Relaxed structures from a DFT study of interstitial H at the stacking fault (4,1) on (0001) in SiC (P63mc); 4H polytype

They can include metastable forms, forms that only their symmetry keeps from distorting, and reference structures, such as a clean host or a free molecule. Many lattices were held, and may come from another functional. Learned potentials proposed many of the starting structures, and made any amorphous part.

A periodic cell with the fault and a point defect at one site (108 C, 1 H and 108 Si atoms, charge +1), relaxed in r2SCAN:
217
Lattice="9.2277 -5.3276 0 0 10.6552 0 0 0 22.6585" pbc="T T T"
C 7.689 -2.667 1.893
C 3.077 -0.005 1.893
C 6.153 -0.004 1.893
C 1.539 2.66 1.894
C 4.615 2.66 1.894
C 7.692 2.661 1.893
C 0 5.324 1.893
C 3.077 5.323 1.893
C 6.154 5.324 1.893
C 1.539 7.986 1.892
C 4.615 7.986 1.892
C 0.001 10.651 1.893
Si 9.226 -3.555 2.507
Si 4.616 -0.895 2.506
Si 7.691 -0.892 2.511
Si 3.077 1.771 2.505
Si 6.156 1.772 2.507
Si 1.538 4.437 2.508
Si 4.616 4.437 2.508
Si 7.691 4.436 2.512
Si 0.001 7.099 2.512
Si 3.077 7.099 2.511
Si 6.153 7.099 2.512
Si 1.538 9.76 2.506
C 9.223 -3.556 4.4
C 4.616 -0.9 4.398
C 7.69 -0.893 4.404
C 3.076 1.767 4.408
C 6.157 1.772 4.4
C 1.536 4.436 4.402
C 4.617 4.435 4.402
C 7.69 4.434 4.405
C 0.001 7.097 4.405
C 3.077 7.096 4.404
C 6.152 7.097 4.405
C 1.537 9.755 4.398
Si 6.155 -1.785 5.03
Si 9.226 -1.781 5.029
Si 1.522 0.872 5
Si 4.631 0.872 5
Si 7.693 0.881 5.032
Si 6.155 3.547 5.029
Si 9.226 3.542 5.029
Si 3.076 3.557 5.006
Si 1.538 6.211 5.031
Si 4.615 6.211 5.031
Si 7.688 6.209 5.032
Si 3.077 8.87 5.027
C 6.154 -1.787 6.927
C 9.226 -1.782 6.928
C 1.516 0.863 6.912
C 4.637 0.863 6.912
C 7.688 0.881 6.931
C 3.077 3.538 6.918
C 6.155 3.545 6.928
C 9.226 3.541 6.927
C 1.54 6.205 6.931
C 4.613 6.205 6.93
C 7.693 6.209 6.932
C 3.076 8.869 6.925
Si 3.076 1.713 7.316
Si 4.619 -0.913 7.547
Si 1.534 9.742 7.547
Si 9.218 -3.55 7.558
Si 7.687 -0.893 7.555
Si 6.162 1.778 7.558
Si 1.525 4.435 7.552
Si 4.628 4.435 7.553
Si 7.694 4.434 7.555
Si 0 7.095 7.554
Si 3.077 7.093 7.554
Si 6.153 7.095 7.554
H 3.072 2.636 8.752
C 6.15 -3.551 9.442
C 9.225 -3.553 9.449
C 1.538 -0.882 9.433
C 4.615 -0.881 9.433
C 7.689 -0.889 9.443
C 6.156 1.774 9.448
C 1.537 4.433 9.448
C 4.616 4.433 9.448
C 7.692 4.439 9.443
C 0.003 7.105 9.442
C 3.077 7.101 9.442
C 3.076 1.83 9.521
Si 7.681 -2.661 10.078
Si 3.076 -0.023 10.053
Si 6.156 -0.002 10.078
Si 9.223 0.005 10.076
Si 1.475 2.687 10.142
Si 4.678 2.687 10.141
Si 7.699 2.666 10.078
Si 3.077 5.329 10.081
Si 6.157 5.332 10.076
Si 9.224 5.326 10.077
Si 1.541 7.989 10.073
Si 4.613 7.99 10.073
C 3.077 0.021 11.936
C 4.614 -2.659 11.956
C 7.689 -2.661 11.962
C 0.001 0.002 11.96
C 6.152 0.001 11.96
C 1.527 2.672 11.994
C 4.626 2.672 11.993
C 7.692 2.667 11.962
C 0 5.331 11.961
C 3.077 5.33 11.962
C 6.154 5.331 11.961
C 1.54 7.996 11.956
Si 7.691 -4.436 12.592
Si 3.077 -1.769 12.581
Si 6.151 -1.774 12.592
Si 9.216 -1.765 12.608
Si 1.534 0.889 12.596
Si 4.62 0.889 12.596
Si 7.69 0.891 12.592
Si 3.077 3.562 12.605
Si 6.165 3.562 12.607
Si 1.538 6.22 12.591
Si 4.616 6.22 12.591
Si 0.003 8.881 12.592
C 7.692 -4.437 14.474
C 3.077 -1.769 14.465
C 6.152 -1.774 14.474
C 9.225 -1.771 14.483
C 1.54 0.889 14.475
C 4.614 0.889 14.475
C 7.69 0.89 14.474
C 3.077 3.555 14.481
C 6.157 3.557 14.483
C 1.538 6.219 14.473
C 4.615 6.219 14.473
C 0.002 8.882 14.474
Si 6.153 -3.549 15.108
Si 1.539 -0.887 15.108
Si 4.615 -0.887 15.108
Si 7.687 -0.884 15.112
Si 0 1.778 15.11
Si 3.077 1.777 15.111
Si 6.153 1.778 15.11
Si 1.538 4.444 15.112
Si 4.616 4.444 15.112
Si 7.694 4.443 15.113
Si 0 7.106 15.108
Si 3.077 7.108 15.104
C 6.153 -3.551 16.997
C 1.539 -0.887 16.996
C 4.614 -0.887 16.996
C 7.689 -0.886 16.999
C 0.002 1.777 16.998
C 3.077 1.777 16.998
C 6.152 1.777 16.997
C 1.539 4.442 16.998
C 4.615 4.442 16.998
C 7.692 4.442 16.999
C 0.001 7.105 16.997
C 3.077 7.106 16.994
Si 7.691 -4.438 17.629
Si 3.077 -1.775 17.627
Si 6.152 -1.775 17.628
Si 1.539 0.889 17.628
Si 4.615 0.889 17.628
Si 7.69 0.89 17.628
Si 0.001 3.553 17.628
Si 3.077 3.553 17.628
Si 6.153 3.553 17.628
Si 1.539 6.218 17.627
Si 4.615 6.218 17.627
Si 0.002 8.88 17.628
C 7.691 -4.439 19.519
C 3.077 -1.776 19.518
C 6.153 -1.776 19.519
C 1.539 0.888 19.519
C 4.615 0.888 19.519
C 7.691 0.888 19.519
C 0.001 3.552 19.519
C 3.077 3.552 19.519
C 6.153 3.552 19.519
C 1.54 6.216 19.518
C 4.615 6.216 19.518
C 0.002 8.879 19.519
Si 6.153 -3.552 20.141
Si 1.539 -0.888 20.142
Si 4.615 -0.888 20.141
Si 7.691 -0.888 20.141
Si 0.001 1.776 20.141
Si 3.077 1.775 20.141
Si 6.153 1.776 20.141
Si 1.539 4.44 20.141
Si 4.615 4.44 20.141
Si 7.691 4.439 20.141
Si 0.002 7.103 20.141
Si 3.077 7.103 20.141
C 6.153 -3.554 22.029
C 4.615 -0.89 22.029
C 7.691 -0.889 22.028
C 0.001 1.774 22.029
C 3.077 1.774 22.029
C 6.153 1.774 22.029
C 1.539 4.438 22.029
C 4.615 4.438 22.029
C 7.691 4.438 22.028
C 0.001 7.102 22.029
C 3.077 7.101 22.028
C 1.539 9.765 22.029
Si 7.691 -2.665 22.655
Si 3.077 -0.003 22.654
Si 6.153 -0.002 22.655
Si 1.539 2.662 22.655
Si 4.615 2.662 22.655
Si 7.692 2.662 22.655
Si 0.001 5.326 22.655
Si 3.077 5.326 22.655
Si 6.154 5.326 22.655
Si 1.539 7.988 22.655
Si 4.615 7.988 22.655
Si 0.001 10.653 22.655

A periodic cell with the fault and a point defect at one site (108 C, 1 H and 108 Si atoms, charge +1), relaxed in r2SCAN:
217
Lattice="9.2277 -5.3276 0 0 10.6552 0 0 0 22.6585" pbc="T T T"
Si 9.226 -5.326 0.011
Si 4.611 -2.662 0.012
Si 7.688 -2.662 0.012
Si 3.074 0.001 0.011
Si 6.149 0.002 0.011
Si 9.226 0.003 0.011
Si 1.536 2.666 0.012
Si 4.613 2.666 0.012
Si 7.688 2.665 0.012
Si 3.075 5.33 0.011
Si 6.151 5.329 0.011
Si 1.536 7.993 0.01
C 9.227 -5.328 1.902
C 4.612 -2.664 1.902
C 7.689 -2.664 1.902
C 3.075 0 1.902
C 6.15 0 1.902
C 9.226 0.001 1.902
C 1.537 2.664 1.902
C 4.613 2.664 1.902
C 7.689 2.664 1.902
C 3.075 5.328 1.902
C 6.151 5.328 1.902
C 1.537 7.991 1.901
Si 6.151 -3.552 2.524
Si 9.227 -3.552 2.524
Si 4.612 -0.888 2.525
Si 7.688 -0.888 2.524
Si 3.075 1.776 2.524
Si 6.151 1.775 2.524
Si 9.227 1.776 2.525
Si 1.537 4.44 2.524
Si 4.613 4.44 2.524
Si 7.689 4.439 2.524
Si 3.075 7.103 2.525
Si 1.537 9.767 2.524
C 9.227 -3.553 4.412
C 4.613 -0.89 4.412
C 7.689 -0.889 4.411
C 3.075 1.775 4.412
C 6.151 1.774 4.411
C 9.227 1.774 4.412
C 1.537 4.439 4.412
C 4.613 4.438 4.411
C 7.688 4.438 4.412
C 3.075 7.102 4.412
C 6.151 7.102 4.411
C 1.537 9.766 4.412
Si 6.152 -1.778 5.038
Si 9.227 -1.777 5.038
Si 1.537 0.886 5.038
Si 4.613 0.886 5.038
Si 7.689 0.886 5.039
Si 6.15 3.55 5.038
Si 9.226 3.549 5.038
Si 3.075 3.551 5.038
Si 1.537 6.214 5.039
Si 4.613 6.214 5.039
Si 7.688 6.214 5.038
Si 3.075 8.877 5.038
C 6.152 -1.78 6.933
C 9.227 -1.779 6.934
C 1.537 0.885 6.934
C 4.613 0.884 6.934
C 7.688 0.884 6.935
C 3.075 3.549 6.935
C 6.149 3.547 6.934
C 9.226 3.548 6.934
C 1.537 6.213 6.935
C 4.613 6.212 6.935
C 7.688 6.211 6.934
C 3.075 8.875 6.934
Si 9.225 -3.555 7.548
Si 4.615 -0.893 7.548
Si 3.076 1.773 7.548
Si 7.686 4.434 7.549
Si 1.537 9.762 7.547
Si 7.689 -0.891 7.554
Si 6.151 1.772 7.553
Si 9.226 1.771 7.553
Si 1.537 4.437 7.551
Si 4.613 4.437 7.554
Si 3.075 7.099 7.553
Si 6.151 7.099 7.553
C 9.225 -3.557 9.443
C 4.618 -0.897 9.441
C 7.689 -0.893 9.447
C 3.076 1.771 9.443
C 6.15 1.77 9.445
C 9.226 1.77 9.447
C 1.537 4.436 9.446
C 4.613 4.435 9.447
C 7.683 4.431 9.442
C 3.075 7.098 9.447
C 6.151 7.098 9.445
C 1.537 9.761 9.442
Si 3.084 -0.011 10.041
Si 1.536 2.662 10.049
Si 9.218 5.317 10.042
Si 7.686 -2.668 10.065
Si 6.152 -0.005 10.068
Si 9.225 -0.006 10.068
Si 4.615 2.66 10.066
Si 7.687 2.655 10.066
Si 3.076 5.322 10.068
Si 6.149 5.323 10.068
Si 1.537 7.982 10.065
Si 4.614 7.983 10.066
C 3.093 -0.022 11.947
C 9.21 5.306 11.948
C 7.686 -2.67 11.96
C 6.149 -0.006 11.963
C 1.537 2.644 11.958
C 4.616 2.658 11.96
C 7.686 2.655 11.959
C 0 5.318 11.963
C 3.074 5.318 11.963
C 6.153 5.322 11.963
C 1.537 7.982 11.959
C 4.615 7.982 11.959
Si 1.539 0.824 12.418
Si 6.148 -1.78 12.587
Si 9.213 -1.781 12.584
Si 4.622 0.89 12.588
Si 7.688 0.881 12.586
Si 3.088 3.547 12.584
Si 6.153 3.547 12.587
Si 9.222 3.529 12.579
Si 1.537 6.206 12.587
Si 4.613 6.209 12.586
Si 7.68 6.217 12.588
Si 3.079 8.857 12.579
H 1.503 1.836 13.849
C 3.073 -1.763 14.467
C 6.15 -1.775 14.477
C 9.224 -1.782 14.483
C 1.538 0.945 14.517
C 4.62 0.887 14.479
C 7.692 0.892 14.475
C 3.076 3.547 14.482
C 6.15 3.553 14.477
C 9.225 3.562 14.467
C 1.536 6.215 14.476
C 4.608 6.22 14.475
C 7.681 6.214 14.48
Si 4.618 -0.887 15.115
Si 7.684 -0.88 15.114
Si 6.161 1.78 15.115
Si 1.536 4.443 15.122
Si 4.615 4.448 15.114
Si 7.681 4.44 15.115
Si 0.001 7.104 15.111
Si 3.07 7.105 15.111
Si 6.139 7.107 15.115
Si 1.534 9.743 15.094
Si 9.152 -3.53 15.178
Si 3.145 1.798 15.172
C 6.149 -3.548 17.003
C 9.216 -3.544 17.032
C 1.536 -0.866 16.977
C 4.614 -0.883 17.002
C 7.688 -0.882 17.003
C 3.084 1.784 17.029
C 6.151 1.78 17.003
C 1.536 4.443 17.007
C 4.612 4.446 17.003
C 7.686 4.445 17.002
C 0 7.111 16.999
C 3.072 7.111 16.999
Si 3.076 -1.768 17.631
Si 6.151 -1.772 17.639
Si 1.537 0.897 17.646
Si 7.689 0.895 17.638
Si 3.077 3.566 17.65
Si 6.149 3.555 17.639
Si 9.223 3.56 17.631
Si 1.536 6.222 17.638
Si 4.61 6.222 17.638
Si 9.223 -1.761 17.651
Si 4.623 0.888 17.651
Si 7.676 6.215 17.652
C 7.684 -4.437 19.533
C 3.071 -1.77 19.519
C 6.15 -1.773 19.526
C 9.225 -1.77 19.532
C 1.536 0.892 19.527
C 4.615 0.89 19.532
C 7.689 0.892 19.525
C 3.074 3.557 19.532
C 6.15 3.555 19.526
C 1.536 6.219 19.525
C 4.611 6.22 19.525
C 0 8.885 19.52
Si 6.147 -3.548 20.158
Si 9.224 -3.548 20.157
Si 1.536 -0.885 20.155
Si 4.612 -0.886 20.155
Si 7.686 -0.883 20.157
Si 3.076 1.78 20.157
Si 6.152 1.78 20.157
Si 9.227 1.78 20.152
Si 1.536 4.445 20.159
Si 4.613 4.445 20.157
Si 7.688 4.441 20.156
Si 3.073 7.108 20.152
C 6.149 -3.55 22.038
C 9.226 -3.55 22.038
C 1.536 -0.886 22.036
C 4.611 -0.887 22.037
C 7.687 -0.885 22.038
C 3.074 1.778 22.038
C 6.15 1.778 22.038
C 9.226 1.779 22.035
C 1.536 4.442 22.039
C 4.613 4.442 22.038
C 7.689 4.44 22.037
C 3.074 7.106 22.035

A periodic cell with the fault and a point defect at one site (108 C, 1 H and 108 Si atoms, charge +1), relaxed in r2SCAN:
217
Lattice="9.2277 -5.3276 0 0 10.6552 0 0 0 22.6585" pbc="T T T"
Si 4.615 -2.665 0.006
Si 7.691 -2.664 0.006
Si 0.002 -0.001 0.005
Si 3.078 -0.001 0.005
Si 6.153 -0.001 0.005
Si 1.54 2.663 0.006
Si 4.616 2.663 0.005
Si 7.692 2.663 0.006
Si 0.002 5.328 0.005
Si 3.078 5.328 0.005
Si 6.154 5.327 0.006
Si 1.54 7.99 0.004
C 7.692 -2.666 1.896
C 0.002 -0.002 1.896
C 3.078 -0.002 1.896
C 6.153 -0.002 1.896
C 1.54 2.662 1.896
C 4.616 2.662 1.896
C 7.692 2.662 1.896
C 0.002 5.326 1.896
C 3.078 5.326 1.895
C 6.154 5.326 1.896
C 1.54 7.989 1.895
C 4.615 7.989 1.896
Si 4.616 -0.89 2.518
Si 7.692 -0.89 2.518
Si 0.002 1.774 2.518
Si 3.078 1.774 2.518
Si 6.154 1.773 2.518
Si 1.54 4.438 2.518
Si 4.616 4.438 2.518
Si 7.692 4.437 2.519
Si 0.002 7.101 2.519
Si 3.078 7.101 2.519
Si 6.154 7.101 2.518
Si 1.54 9.765 2.518
C 4.616 -0.891 4.405
C 7.692 -0.891 4.405
C 0.002 1.773 4.406
C 3.078 1.773 4.405
C 6.154 1.773 4.405
C 1.54 4.437 4.406
C 4.616 4.437 4.405
C 7.692 4.436 4.406
C 0.002 7.1 4.406
C 3.078 7.1 4.406
C 6.154 7.1 4.405
C 1.54 9.764 4.405
Si 6.154 -1.78 5.032
Si 1.54 0.884 5.032
Si 4.616 0.884 5.032
Si 7.692 0.884 5.033
Si 0.002 3.549 5.032
Si 3.078 3.549 5.032
Si 6.153 3.548 5.032
Si 1.54 6.212 5.033
Si 4.616 6.212 5.033
Si 7.691 6.212 5.032
Si 0.002 8.875 5.032
Si 3.078 8.875 5.032
C 6.155 -1.782 6.928
C 1.54 0.883 6.928
C 4.616 0.882 6.927
C 7.692 0.883 6.929
C 0.002 3.548 6.929
C 3.078 3.547 6.928
C 6.152 3.546 6.928
C 1.54 6.211 6.929
C 4.616 6.211 6.929
C 7.691 6.21 6.928
C 0.001 8.874 6.928
C 3.078 8.874 6.928
Si 4.618 -0.895 7.543
Si 7.691 -0.893 7.548
Si 0.001 1.771 7.543
Si 3.079 1.771 7.542
Si 6.154 1.77 7.547
Si 1.54 4.435 7.545
Si 4.616 4.435 7.547
Si 7.689 4.433 7.542
Si 0.001 7.098 7.548
Si 3.078 7.097 7.548
Si 6.154 7.097 7.547
Si 1.54 9.761 7.542
C 4.621 -0.899 9.436
C 7.691 -0.895 9.441
C 0 1.768 9.438
C 3.079 1.768 9.437
C 6.153 1.768 9.439
C 1.54 4.434 9.44
C 4.615 4.433 9.441
C 7.686 4.429 9.435
C 0.001 7.095 9.441
C 3.078 7.095 9.441
C 6.154 7.095 9.439
C 1.54 9.759 9.437
Si 3.087 -0.013 10.037
Si 1.54 2.659 10.044
Si 9.22 5.314 10.036
Si 7.689 -2.671 10.06
Si 6.155 -0.007 10.062
Si 4.619 2.657 10.06
Si 7.69 2.653 10.06
Si 0.001 5.32 10.062
Si 3.079 5.32 10.062
Si 6.152 5.32 10.062
Si 1.54 7.98 10.06
Si 4.617 7.981 10.06
C 3.093 -0.023 11.943
C 9.21 5.304 11.942
C 7.688 -2.672 11.955
C 6.151 -0.008 11.957
C 1.54 2.642 11.952
C 4.618 2.655 11.954
C 7.689 2.652 11.954
C 0.002 5.315 11.957
C 3.076 5.315 11.957
C 6.155 5.319 11.957
C 1.54 7.98 11.954
C 4.618 7.98 11.953
Si 1.536 0.822 12.415
Si 6.151 -1.783 12.582
Si 9.217 -1.783 12.578
Si 4.623 0.887 12.582
Si 7.691 0.879 12.58
Si 3.091 3.545 12.578
Si 6.156 3.544 12.582
Si 9.225 3.527 12.573
Si 1.539 6.203 12.581
Si 4.616 6.206 12.58
Si 7.682 6.215 12.582
Si 3.082 8.855 12.573
H 1.583 1.84 13.849
C 3.079 -1.768 14.461
C 6.154 -1.778 14.471
C 1.538 0.943 14.508
C 4.623 0.884 14.474
C 7.696 0.89 14.469
C 0 3.544 14.476
C 3.08 3.543 14.477
C 6.154 3.55 14.471
C 1.54 6.212 14.47
C 4.612 6.217 14.469
C 7.684 6.212 14.474
C 0.004 8.89 14.461
Si 4.623 -0.89 15.109
Si 7.689 -0.883 15.108
Si 6.165 1.777 15.109
Si 1.54 4.441 15.116
Si 4.62 4.445 15.108
Si 7.686 4.438 15.109
Si 0.006 7.102 15.106
Si 3.075 7.101 15.106
Si 6.143 7.104 15.109
Si 1.543 9.741 15.089
Si 9.159 -3.533 15.165
Si 3.153 1.795 15.172
C 6.152 -3.55 16.997
C 9.22 -3.547 17.022
C 1.541 -0.869 16.971
C 4.618 -0.885 16.996
C 7.692 -0.884 16.997
C 3.088 1.781 17.026
C 6.155 1.777 16.997
C 1.54 4.44 17.002
C 4.616 4.443 16.997
C 7.69 4.442 16.996
C 0.003 7.109 16.993
C 3.076 7.108 16.993
Si 3.081 -1.771 17.626
Si 6.155 -1.775 17.633
Si 9.227 -1.765 17.644
Si 1.539 0.894 17.64
Si 4.628 0.885 17.646
Si 7.693 0.892 17.632
Si 3.081 3.564 17.645
Si 6.153 3.553 17.634
Si 1.54 6.22 17.632
Si 4.614 6.219 17.633
Si 7.681 6.213 17.645
Si 0 8.885 17.625
C 7.689 -4.44 19.526
C 3.076 -1.773 19.514
C 6.154 -1.776 19.52
C 1.54 0.889 19.521
C 4.619 0.887 19.527
C 7.693 0.889 19.52
C 0.001 3.554 19.526
C 3.078 3.554 19.526
C 6.154 3.552 19.521
C 1.54 6.217 19.519
C 4.615 6.217 19.52
C 0.004 8.883 19.513
Si 1.54 -0.888 20.149
Si 4.616 -0.889 20.15
Si 7.692 4.439 20.149
Si 0.003 7.105 20.146
Si 3.077 7.105 20.147
Si 6.151 -3.551 20.151
Si 7.691 -0.886 20.151
Si 0 1.777 20.152
Si 3.08 1.777 20.152
Si 6.156 1.777 20.152
Si 1.54 4.442 20.152
Si 4.617 4.442 20.151
C 6.153 -3.552 22.032
C 1.54 -0.889 22.03
C 4.615 -0.89 22.031
C 7.691 -0.888 22.032
C 0.002 1.775 22.032
C 3.078 1.775 22.032
C 6.154 1.775 22.032
C 1.54 4.44 22.033
C 4.616 4.44 22.032
C 7.692 4.438 22.031
C 0.002 7.104 22.029
C 3.077 7.104 22.029

A periodic cell with the fault and a point defect at one site (108 C, 1 H and 108 Si atoms, charge +1), relaxed in r2SCAN:
217
Lattice="9.2277 -5.3276 0 0 10.6552 0 0 0 22.6585" pbc="T T T"
Si 7.688 -2.664 0.006
Si 3.074 -0.001 0.007
Si 6.151 -0.001 0.008
Si 9.223 0.001 0.009
Si 1.536 2.664 0.007
Si 4.614 2.664 0.008
Si 7.689 2.664 0.007
Si 3.074 5.329 0.008
Si 6.152 5.328 0.007
Si 9.226 5.327 0.006
Si 1.536 7.992 0.006
Si 4.613 7.989 0.008
C 7.688 -2.664 1.893
C 3.074 0 1.894
C 6.15 -0.001 1.894
C 9.225 0 1.895
C 1.537 2.663 1.894
C 4.612 2.663 1.894
C 7.688 2.663 1.894
C 3.074 5.327 1.895
C 6.15 5.327 1.894
C 9.226 5.327 1.893
C 1.536 7.992 1.893
C 4.612 7.991 1.895
Si 9.226 -3.553 2.52
Si 4.612 -0.888 2.521
Si 7.688 -0.889 2.521
Si 3.075 1.776 2.521
Si 6.15 1.775 2.521
Si 9.226 1.775 2.521
Si 1.536 4.44 2.521
Si 4.612 4.439 2.521
Si 7.688 4.439 2.521
Si 3.074 7.103 2.521
Si 6.15 7.103 2.521
Si 1.536 9.767 2.521
C 9.225 -3.553 4.404
C 4.611 -0.889 4.404
C 7.687 -0.889 4.404
C 3.074 1.775 4.404
C 6.149 1.775 4.404
C 9.226 1.775 4.404
C 1.536 4.438 4.404
C 4.612 4.438 4.404
C 7.688 4.438 4.404
C 3.074 7.102 4.404
C 6.15 7.102 4.404
C 1.536 9.766 4.404
Si 6.149 -1.777 5.035
Si 9.225 -1.777 5.035
Si 1.535 0.887 5.035
Si 4.611 0.887 5.035
Si 7.687 0.887 5.035
Si 3.074 3.55 5.035
Si 6.15 3.55 5.035
Si 9.225 3.55 5.035
Si 1.536 6.214 5.035
Si 4.612 6.214 5.035
Si 7.687 6.214 5.035
Si 3.073 8.878 5.035
C 6.149 -1.777 6.927
C 9.225 -1.778 6.927
C 1.535 0.886 6.927
C 4.611 0.886 6.927
C 7.687 0.886 6.927
C 6.149 3.55 6.927
C 9.224 3.55 6.927
C 3.073 3.55 6.927
C 1.535 6.214 6.927
C 4.611 6.214 6.927
C 7.687 6.214 6.927
C 3.073 8.878 6.927
Si 9.224 -3.554 7.548
Si 4.611 -0.89 7.549
Si 7.687 -0.89 7.548
Si 3.073 1.774 7.548
Si 6.149 1.774 7.549
Si 9.225 1.774 7.549
Si 1.535 4.438 7.548
Si 4.611 4.438 7.549
Si 7.686 4.438 7.549
Si 3.073 7.102 7.549
Si 6.149 7.102 7.549
Si 1.535 9.765 7.548
C 9.224 -3.554 9.437
C 4.611 -0.89 9.438
C 7.687 -0.891 9.438
C 3.072 1.774 9.438
C 6.148 1.774 9.439
C 9.224 1.774 9.439
C 1.534 4.438 9.438
C 4.61 4.438 9.439
C 7.685 4.437 9.438
C 3.072 7.102 9.438
C 6.148 7.101 9.439
C 1.534 9.765 9.437
Si 7.686 -2.666 10.059
Si 3.072 -0.003 10.057
Si 6.149 -0.003 10.058
Si 9.224 -0.002 10.06
Si 1.533 2.662 10.057
Si 4.61 2.662 10.058
Si 7.686 2.662 10.061
Si 3.072 5.327 10.059
Si 6.148 5.325 10.061
Si 9.222 5.324 10.057
Si 1.534 7.989 10.06
Si 4.61 7.989 10.06
C 3.071 -0.004 11.95
C 1.532 2.661 11.95
C 9.219 5.323 11.949
C 7.686 -2.667 11.952
C 6.15 -0.004 11.951
C 9.223 -0.002 11.953
C 4.609 2.661 11.953
C 7.685 2.661 11.955
C 3.071 5.327 11.952
C 6.147 5.325 11.955
C 1.533 7.989 11.953
C 4.61 7.989 11.953
Si 6.148 -1.78 12.571
Si 9.222 -1.778 12.57
Si 1.528 0.882 12.556
Si 4.612 0.882 12.561
Si 7.686 0.885 12.572
Si 6.147 3.549 12.574
Si 9.223 3.549 12.572
Si 3.07 3.552 12.563
Si 1.533 6.214 12.571
Si 4.609 6.214 12.572
Si 7.684 6.213 12.572
Si 3.071 8.876 12.57
C 6.149 -1.78 14.465
C 9.222 -1.779 14.466
C 1.519 0.877 14.452
C 4.609 0.879 14.459
C 7.685 0.884 14.468
C 3.066 3.547 14.463
C 6.145 3.548 14.473
C 9.222 3.55 14.467
C 1.533 6.214 14.466
C 4.608 6.213 14.468
C 7.685 6.212 14.467
C 3.07 8.876 14.466
Si 3.052 1.757 15.011
Si 9.219 -3.552 15.088
Si 4.611 -0.899 15.085
Si 7.684 -0.891 15.093
Si 6.149 1.769 15.089
Si 9.223 1.775 15.092
Si 1.527 4.441 15.084
Si 4.606 4.441 15.088
Si 7.685 4.437 15.094
Si 3.07 7.101 15.093
Si 6.149 7.1 15.092
Si 1.533 9.761 15.087
H 4.034 2.399 16.844
C 3.114 1.783 16.947
C 1.551 -0.869 16.988
C 4.617 -0.921 16.985
C 7.685 -0.888 16.991
C 0.016 1.781 16.988
C 6.141 1.766 16.997
C 9.224 1.787 16.989
C 4.597 4.436 16.998
C 7.686 4.438 16.991
C 1.509 4.458 16.986
C 3.072 7.101 16.991
C 6.159 7.095 16.989
Si 6.161 -1.793 17.626
Si 9.213 -1.771 17.629
Si 1.518 0.883 17.644
Si 7.696 0.888 17.627
Si 6.156 3.553 17.637
Si 9.225 3.56 17.625
Si 1.526 6.235 17.627
Si 4.616 6.225 17.627
Si 7.693 6.21 17.626
Si 3.074 8.869 17.628
Si 4.675 0.791 17.666
Si 3.018 3.67 17.68
C 7.692 -4.44 19.515
C 6.151 -1.778 19.516
C 9.224 -1.774 19.517
C 1.545 0.894 19.511
C 4.614 0.879 19.525
C 7.689 0.889 19.515
C 3.068 3.557 19.53
C 6.15 3.551 19.521
C 1.535 6.217 19.516
C 4.614 6.216 19.516
C 0.001 8.882 19.514
C 3.075 8.877 19.516
Si 6.153 -3.553 20.148
Si 9.223 -3.547 20.148
Si 7.686 -0.887 20.149
Si 9.226 1.779 20.148
Si 7.691 4.441 20.149
Si 3.074 7.102 20.149
Si 1.539 9.763 20.147
Si 4.613 -0.903 20.158
Si 3.076 1.775 20.152
Si 6.158 1.777 20.153
Si 1.522 4.448 20.161
Si 4.62 4.446 20.154
C 1.537 -0.886 22.026
C 4.612 -0.89 22.032
C 7.688 -0.888 22.028
C 0 1.775 22.027
C 3.076 1.777 22.027
C 6.15 1.775 22.029
C 9.226 1.776 22.028
C 1.535 4.441 22.034
C 4.612 4.44 22.03
C 7.689 4.439 22.028
C 3.074 7.103 22.029
C 6.151 7.102 22.028
